Relaxed crystal structures

Sc15Ga5Sn4 (Cmcm), relaxed in r2SCAN:
{"group": "Cmcm", "cell": {"a": 14.24, "b": 8.193, "c": 18.192}, "sites": [["Sc", "4c", 0, 0.2439, 0.25], ["Sc", "8g", 0.1149, 0.873, 0.25], ["Sc", "8f", 0, 0.7665, 0.0839], ["Sc", "16h", 0.1246, 0.1134, 0.0827], ["Sc", "8e", 0.321, 0, 0], ["Sc", "16h", 0.3361, 0.0063, 0.165], ["Ga", "4c", 0, 0.5999, 0.25], ["Sn", "8g", 0.3017, 0.6988, 0.25], ["Sn", "8f", 0, 0.3937, 0.0802], ["Ga", "16h", 0.3016, 0.2992, 0.0841]]}

Zr10Ga4Sn3 (P31m), relaxed in r2SCAN:
{"group": "P31m", "cell": {"a": 8.437, "c": 5.854}, "sites": [["Zr", "2b", "1/3", "2/3", 0.01], ["Zr", "2b", "1/3", "2/3", 0.4946], ["Zr", "3c", 0.2644, 0, 0.262], ["Zr", "3c", 0.7441, 0, 0.7383], ["Ga", "3c", 0.617, 0, 0.2511], ["Sn", "3c", 0.3903, 0, 0.7581], ["Ga", "1a", 0, 0, 0.0106]]}

Zr10Sn3Ge4 (P31m), no spin, relaxed in r2SCAN:
{"group": "P31m", "cell": {"a": 8.398, "c": 5.819}, "sites": [["Zr", "2b", "1/3", "2/3", 0.01], ["Zr", "2b", "1/3", "2/3", 0.4972], ["Zr", "3c", 0.2608, 0, 0.2617], ["Zr", "3c", 0.7428, 0, 0.7402], ["Ge", "3c", 0.6105, 0, 0.2526], ["Sn", "3c", 0.3922, 0, 0.7573], ["Ge", "1a", 0, 0, 0.0041]]}

Zr10Ga4Sn3N (P31m), no spin, relaxed in r2SCAN:
{"group": "P31m", "cell": {"a": 8.293, "c": 6.048}, "sites": [["Zr", "2b", "1/3", "2/3", 0.01], ["Zr", "2b", "1/3", "2/3", 0.492], ["Zr", "3c", 0.2438, 0, 0.2757], ["Zr", "3c", 0.7661, 0, 0.6991], ["Ga", "3c", 0.6053, 0, 0.2511], ["Sn", "3c", 0.3994, 0, 0.7611], ["Ga", "1a", 0, 0, -0.0043], ["N", "1a", 0, 0, 0.4879]]}

Lu15Ga5Sn4 (Cmcm), relaxed in r2SCAN:
{"group": "Cmcm", "cell": {"a": 14.756, "b": 8.487, "c": 19.123}, "sites": [["Lu", "4c", 0, 0.2453, 0.25], ["Lu", "8g", 0.1153, 0.8733, 0.25], ["Lu", "8f", 0, 0.7658, 0.0829], ["Lu", "16h", 0.1245, 0.1144, 0.0833], ["Lu", "8e", 0.3211, 0, 0], ["Lu", "16h", 0.3363, 0.0069, 0.165], ["Ga", "4c", 0, 0.599, 0.25], ["Sn", "8g", 0.3013, 0.6994, 0.25], ["Sn", "8f", 0, 0.3953, 0.0799], ["Ga", "16h", 0.3009, 0.2987, 0.084]]}

Hf15Ga5Sn4 (Cmcm), relaxed in r2SCAN:
{"group": "Cmcm", "cell": {"a": 14.186, "b": 8.153, "c": 17.036}, "sites": [["Hf", "4c", 0, 0.2455, 0.25], ["Hf", "8g", 0.1175, 0.8713, 0.25], ["Hf", "8f", 0, 0.763, 0.0875], ["Hf", "16h", 0.1267, 0.1159, 0.0804], ["Hf", "8e", 0.3242, 0, 0], ["Hf", "16h", 0.3347, 0.0028, 0.1655], ["Ga", "4c", 0, 0.6049, 0.25], ["Sn", "8g", 0.3038, 0.6953, 0.25], ["Sn", "8f", 0, 0.3889, 0.0801], ["Ga", "16h", 0.3054, 0.3025, 0.0847]]}

Hf10Ga4Sn3 (P31m), no spin, relaxed in r2SCAN:
{"group": "P31m", "cell": {"a": 8.295, "c": 5.807}, "sites": [["Hf", "2b", "1/3", "2/3", 0.01], ["Hf", "2b", "1/3", "2/3", 0.4951], ["Hf", "3c", 0.2626, 0, 0.266], ["Hf", "3c", 0.749, 0, 0.73], ["Ga", "3c", 0.6145, 0, 0.251], ["Sn", "3c", 0.3934, 0, 0.7598], ["Ga", "1a", 0, 0, 0.0105]]}

Hf10Ga4Sn3N (P31m), no spin, relaxed in r2SCAN:
{"group": "P31m", "cell": {"a": 8.16, "c": 6}, "sites": [["Hf", "2b", "1/3", "2/3", 0.01], ["Hf", "2b", "1/3", "2/3", 0.4905], ["Hf", "3c", 0.2456, 0, 0.2739], ["Hf", "3c", 0.7659, 0, 0.6933], ["Ga", "3c", 0.605, 0, 0.2502], ["Sn", "3c", 0.4002, 0, 0.7609], ["Ga", "1a", 0, 0, -0.0072], ["N", "1a", 0, 0, 0.4843]]}

Ti15Ga5Sn4 (Cmcm), relaxed in r2SCAN:
{"group": "Cmcm", "cell": {"a": 13.536, "b": 7.761, "c": 16.132}, "sites": [["Ti", "4c", 0, 0.2408, 0.25], ["Ti", "8g", 0.1161, 0.8676, 0.25], ["Ti", "8f", 0, 0.7657, 0.0886], ["Ti", "16h", 0.1281, 0.1134, 0.0787], ["Ti", "8e", 0.3227, 0, 0], ["Ti", "16h", 0.3353, 0.0021, 0.1652], ["Ga", "4c", 0, 0.6001, 0.25], ["Sn", "8g", 0.3038, 0.6931, 0.25], ["Sn", "8f", 0, 0.3862, 0.0799], ["Ga", "16h", 0.3047, 0.3008, 0.085]]}

Ti15Ga5Sn4 (Cmcm), relaxed in r2SCAN:
{"group": "Cmcm", "cell": {"a": 13.474, "b": 23.35, "c": 5.365}, "sites": [["Ti", "4c", 0, 0.086, 0.25], ["Ti", "4c", 0, 0.4174, 0.25], ["Ti", "4c", 0, 0.748, 0.25], ["Ti", "8g", 0.112, 0.958, 0.25], ["Ti", "8g", 0.121, 0.2888, 0.25], ["Ti", "8g", 0.1148, 0.6282, 0.25], ["Ti", "8e", 0.3437, 0, 0], ["Ti", "16h", 0.3381, 0.3279, -0.0016], ["Ga", "4c", 0, 0.2031, 0.25], ["Ga", "4c", 0, 0.5384, 0.25], ["Ga", "4c", 0, 0.8668, 0.25], ["Ga", "8g", 0.3051, 0.2304, 0.25], ["Sn", "8g", 0.3018, 0.8966, 0.25], ["Sn", "8g", 0.3028, 0.5653, 0.25]]}

Ti15Ga5Sn4 (I4/mcm), relaxed in r2SCAN:
{"group": "I4/mcm", "cell": {"a": 10.486, "c": 15.185}, "sites": [["Ti", "4b", 0, 0.5, 0.25], ["Ti", "8g", 0, 0.5, 0.0776], ["Ti", "16k", 0.0738, 0.2181, 0], ["Ti", "32m", 0.0746, 0.2192, 0.3381], ["Ga", "4a", 0, 0, 0.25], ["Ga", "8f", 0, 0, 0.0832], ["Ga", "8h", 0.1633, 0.6633, 0], ["Sn", "16l", 0.1649, 0.6649, 0.3321]]}

Ti15Ga5Sn4 (Ima2), relaxed in r2SCAN:
{"group": "Ima2", "cell": {"a": 15.169, "b": 10.469, "c": 10.496}, "sites": [["Ti", "4a", 0, 0, 0.508], ["Ti", "8c", 0.3379, -0.0053, 0.5064], ["Ti", "4b", 0.25, 0.0731, 0.2117], ["Ti", "4b", 0.25, 0.7814, 0.0749], ["Ti", "4b", 0.25, 0.9229, 0.776], ["Ti", "4b", 0.25, 0.2178, 0.9239], ["Ti", "8c", 0.5835, 0.0798, 0.2109], ["Ti", "8c", 0.5798, 0.7821, 0.0719], ["Ti", "8c", 0.5797, 0.9302, 0.7758], ["Ti", "8c", 0.5827, 0.2191, 0.925], ["Ga", "4a", 0, 0, -0.0026], ["Ga", "8c", 0.3334, 0.0001, -0.005], ["Ga", "8c", 0.5839, 0.1658, 0.663], ["Sn", "4b", 0.25, 0.1649, 0.6627], ["Sn", "4b", 0.25, 0.8374, 0.3356], ["Sn", "8c", 0.5839, 0.8379, 0.3327]]}

Ti10Ga4Sn3 (Pmma), relaxed in r2SCAN:
{"group": "Pmma", "cell": {"a": 5.458, "b": 13.601, "c": 7.972}, "sites": [["Ti", "2e", 0.25, 0, 0.2648], ["Ti", "4k", 0.25, 0.143, 0.8653], ["Ti", "2f", 0.25, 0.5, 0.7564], ["Ti", "4k", 0.25, 0.3881, 0.3903], ["Ti", "4g", 0, 0.3458, 0], ["Ti", "4h", 0, 0.1774, 0.5], ["Sn", "2e", 0.25, 0, 0.6135], ["Sn", "4k", 0.25, 0.2058, 0.1978], ["Ga", "2f", 0.25, 0.5, 0.12], ["Ga", "4k", 0.25, 0.3132, 0.6952], ["Ga", "2a", 0, 0, 0]]}

Ti20Ga9Sn6 (P63/mcm), relaxed in r2SCAN:
{"group": "P6_3/mcm", "cell": {"a": 15.951, "c": 5.481}, "sites": [["Ti", "6g", 0.1166, 0, 0.25], ["Ti", "6g", 0.6447, 0, 0.25], ["Ti", "12j", 0.4882, 0.1268, 0.25], ["Ti", "4d", "1/3", "2/3", 0], ["Ti", "12i", 0.1613, 0.3226, 0], ["Ga", "6g", 0.8124, 0, 0.25], ["Ga", "6g", 0.295, 0, 0.25], ["Ga", "6f", 0.5, 0, 0], ["Sn", "12j", 0.5018, 0.8093, 0.25]]}

Ti20Ga7Sn8 (Cmcm), relaxed in r2SCAN:
{"group": "Cmcm", "cell": {"a": 27.795, "b": 16.087, "c": 5.511}, "sites": [["Ti", "4c", 0, 0.1215, 0.25], ["Ti", "8g", 0.0567, 0.9443, 0.25], ["Ti", "4c", 0, 0.644, 0.25], ["Ti", "8g", 0.3212, 0.6793, 0.25], ["Ti", "8g", 0.0634, 0.4263, 0.25], ["Ti", "8g", 0.1829, 0.6845, 0.25], ["Ti", "8g", 0.2478, 0.8826, 0.25], ["Ti", "8e", 0.3326, 0, 0], ["Ti", "8e", 0.1608, 0, 0], ["Ti", "16h", 0.0781, 0.246, 0.0044], ["Ga", "4c", 0, 0.8128, 0.25], ["Ga", "8g", 0.0934, 0.0956, 0.25], ["Ga", "4c", 0, 0.2995, 0.25], ["Ga", "4b", 0, 0.5, 0], ["Ga", "8d", 0.25, 0.25, 0], ["Sn", "8g", 0.1474, 0.8491, 0.25], ["Sn", "8g", 0.0956, 0.5962, 0.25], ["Sn", "8g", 0.3478, 0.845, 0.25], ["Sn", "8g", 0.2522, 0.5559, 0.25]]}

Ti20Ga7Sn8 (C2/m), relaxed in r2SCAN:
{"group": "C2/m", "cell": {"a": 8.05, "b": 13.944, "c": 11.029, "beta": 90.58}, "sites": [["Ti", "4i", 0.252, 0, 0.1191], ["Ti", "8j", 0.8771, 0.1413, 0.1135], ["Ti", "4i", 0.7307, 0, 0.3798], ["Ti", "8j", 0.1314, 0.1328, 0.3692], ["Ti", "4g", 0, 0.3256, 0], ["Ti", "8j", -0.003, 0.3298, 0.2439], ["Ti", "4h", 0, 0.3347, 0.5], ["Sn", "4i", 0.6186, 0, 0.1235], ["Ga", "8j", 0.1966, 0.1921, 0.125], ["Sn", "4i", 0.3851, 0, 0.3691], ["Sn", "8j", 0.8047, 0.1938, 0.3727], ["Ga", "4i", -0.0126, 0, 0.2402], ["Ga", "2c", 0, 0, 0.5]]}

Ti20Ga7Sn8 (Pmma), relaxed in r2SCAN:
{"group": "Pmma", "cell": {"a": 5.505, "b": 27.748, "c": 8.061}, "sites": [["Ti", "2e", 0.25, 0, 0.2609], ["Ti", "4k", 0.25, 0.0546, 0.8924], ["Ti", "4k", 0.25, 0.245, 0.7653], ["Ti", "4k", 0.25, 0.1739, 0.3664], ["Ti", "4k", 0.25, 0.3122, 0.3637], ["Ti", "2f", 0.25, 0.5, 0.2779], ["Ti", "4k", 0.25, 0.4346, 0.8563], ["Ti", "4h", 0, 0.0753, 0.5], ["Ti", "4g", 0, 0.1561, 0], ["Ti", "4g", 0, 0.3282, 0], ["Ti", "4h", 0, 0.4193, 0.5], ["Ga", "2e", 0.25, 0, 0.6227], ["Ga", "4k", 0.25, 0.091, 0.1962], ["Ga", "2f", 0.25, 0.5, 0.6109], ["Ga", "4h", 0, 0.2434, 0.5], ["Ga", "2b", 0, 0.5, 0], ["Sn", "4k", 0.25, 0.2427, 0.1122], ["Sn", "4k", 0.25, 0.1437, 0.6984], ["Sn", "4k", 0.25, 0.3447, 0.6912], ["Sn", "4k", 0.25, 0.4015, 0.1895]]}
